Relaxed surfaces of LiYTe2 (P-3m1)

Miller indices refer to the conventional cell with roughly a = 4.3 Å, c = 7.0 Å. A slab's termination, or an adsorbate's site, needn't be the most stable one. Unless it was free, the lattice is the bulk crystal's, which may come from another functional.

A (0001) slab (4 Li, 8 Te and 4 Y atoms), relaxed in r2SCAN:
16
Lattice="4.3084 0 0 0 7.4623 0 0 0 29.6606" pbc="T T F"
Li 0 7.455 8.185
Te 0 2.439 9.401
Te 2.154 6.249 9.41
Y 2.154 3.693 11.139
Y 0 0.039 11.337
Te 0 4.947 13.012
Te 2.154 1.269 13.109
Li 2.154 3.775 14.762
Li 0 7.419 14.899
Te 0 2.462 16.552
Te 2.154 6.247 16.648
Y 2.154 3.692 18.324
Y 0 0.038 18.521
Te 2.154 1.292 20.259
Te 0 4.944 20.25
Li 2.154 3.739 21.476

A (0001) slab (2 Li, 4 Te and 2 Y atoms), relaxed in r2SCAN with the first 4 atoms held:
8
Lattice="4.3084 0 0 -2.1542 3.7312 0 0 0 27.8947" pbc="T T F"
Y 0 0 11.24
Te 2.154 1.244 13.064
Li 0 0 14.83
Te 0 2.487 16.596
Li 0 0 8.077
Te 0 2.487 9.216
Y 0 0 18.519
Te 2.154 1.244 20.227

A (10-12) slab (6 Li, 12 Te and 6 Y atoms), relaxed in r2SCAN:
24
Lattice="4.3084 0 0 0 10.3558 0 0 0 29.1396" pbc="T T F"
Te 2.154 0.393 7.669
Y 0 2.47 8.26
Te 2.154 4.627 8.371
Li 2.154 7.405 8.484
Te 0 8.003 10.237
Li 0 5.021 10.521
Y 2.154 10.194 10.661
Te 0 1.979 11.213
Te 2.154 5.302 12.814
Li 2.154 2.284 13.325
Y 0 7.441 13.292
Te 2.154 9.619 13.702
Te 0 2.628 15.437
Y 2.154 4.806 15.848
Li 0 9.963 15.814
Te 0 6.945 16.326
Te 2.154 10.268 17.926
Y 0 2.052 18.478
Li 2.154 7.226 18.618
Te 2.154 4.244 18.903
Li 0 4.842 20.655
Te 0 7.62 20.769
Y 2.154 9.777 20.879
Te 0 1.498 21.471

A (10-13) slab (14 Li, 28 Te and 14 Y atoms), relaxed in r2SCAN:
56
Lattice="8.6168 0 0 2.1542 13.2985 0 0 0 29.402" pbc="T T F"
Te 4.31 3.233 7.761
Te 8.616 3.164 7.846
Li 8.612 0.407 7.934
Y 2.179 5.072 8.835
Y 6.438 5.073 8.838
Te 8.617 7.144 9.361
Te 4.308 7.174 9.413
Te 4.252 13.134 9.757
Te 8.672 13.136 9.759
Li 8.615 9.82 10.027
Li 4.31 9.857 10.026
Y 4.307 1.872 10.463
Y 8.617 1.951 10.704
Te 2.186 3.921 11.584
Te 6.431 3.922 11.591
Li 2.155 7.075 11.572
Li 6.46 7.085 11.565
Te 2.153 10.065 11.834
Te 6.463 10.081 11.83
Y 4.301 12.143 12.678
Y 8.624 12.143 12.681
Te 4.308 0.848 13.455
Te 8.617 0.846 13.576
Li 4.318 3.854 13.649
Li 8.6 3.904 13.689
Te 4.31 6.922 13.86
Te 8.615 6.919 13.856
Y 2.154 8.956 14.701
Y 6.463 8.956 14.701
Te 4.31 10.993 15.546
Te 8.615 10.99 15.542
Li 2.171 0.71 15.713
Li 6.453 0.759 15.753
Te 2.154 3.767 15.826
Te 6.463 3.765 15.947
Y 4.301 5.768 16.721
Y 8.624 5.769 16.724
Te 2.155 7.847 17.568
Te 6.462 7.831 17.572
Te 4.34 0.691 17.811
Te 8.585 0.692 17.818
Li 2.153 10.837 17.83
Li 6.465 10.827 17.837
Y 2.154 2.662 18.698
Y 6.463 2.741 18.939
Li 4.311 8.092 19.375
Li 8.615 8.055 19.376
Te 4.253 4.775 19.643
Te 8.673 4.778 19.645
Te 8.617 10.738 19.989
Te 4.308 10.767 20.041
Y 2.13 12.84 20.567
Y 6.487 12.839 20.564
Li 2.159 4.207 21.468
Te 2.155 1.449 21.556
Te 6.461 1.38 21.641

A (10-11) slab (10 Li, 20 Te and 10 Y atoms), relaxed in r2SCAN:
40
Lattice="8.3737 0 0 -2.2167 8.3267 0 0 0 31.8542" pbc="T T F"
Li 5.907 8.243 8.594
Te 4.557 3.44 8.907
Te 3.386 7.586 8.888
Y 3.167 0.883 9.528
Te 0.456 2.362 9.531
Y 2.064 4.962 9.467
Te -0.604 6.512 9.526
Li 6.183 1.838 10.742
Li 5.169 5.646 10.702
Te 2.416 5.097 12.412
Te 3.549 0.951 12.461
Y 0.831 2.441 12.64
Y -0.273 6.626 12.622
Te 6.556 3.978 12.877
Te 5.444 8.133 12.863
Li 3.938 3.291 14.294
Li 2.846 7.432 14.276
Te 1.311 2.581 15.666
Te 0.209 6.742 15.661
Y 7.018 4.1 15.939
Y 5.911 8.259 15.915
Te 5.461 1.451 16.188
Te 4.347 5.617 16.193
Li 2.834 0.741 17.56
Li 1.71 4.927 17.578
Te 0.216 0.054 18.977
Te -0.888 4.226 18.991
Y 5.941 1.591 19.215
Y 4.829 5.733 19.233
Te 3.224 3.081 19.393
Te 2.139 7.262 19.442
Li 0.589 2.194 21.112
Li -0.613 6.713 21.152
Te 6.316 1.67 22.323
Y 3.605 3.149 22.326
Te 5.159 5.847 22.328
Y 2.491 7.396 22.388
Te 2.216 0.592 22.947
Te 1.17 4.773 22.966
Li 7.022 4.116 23.26
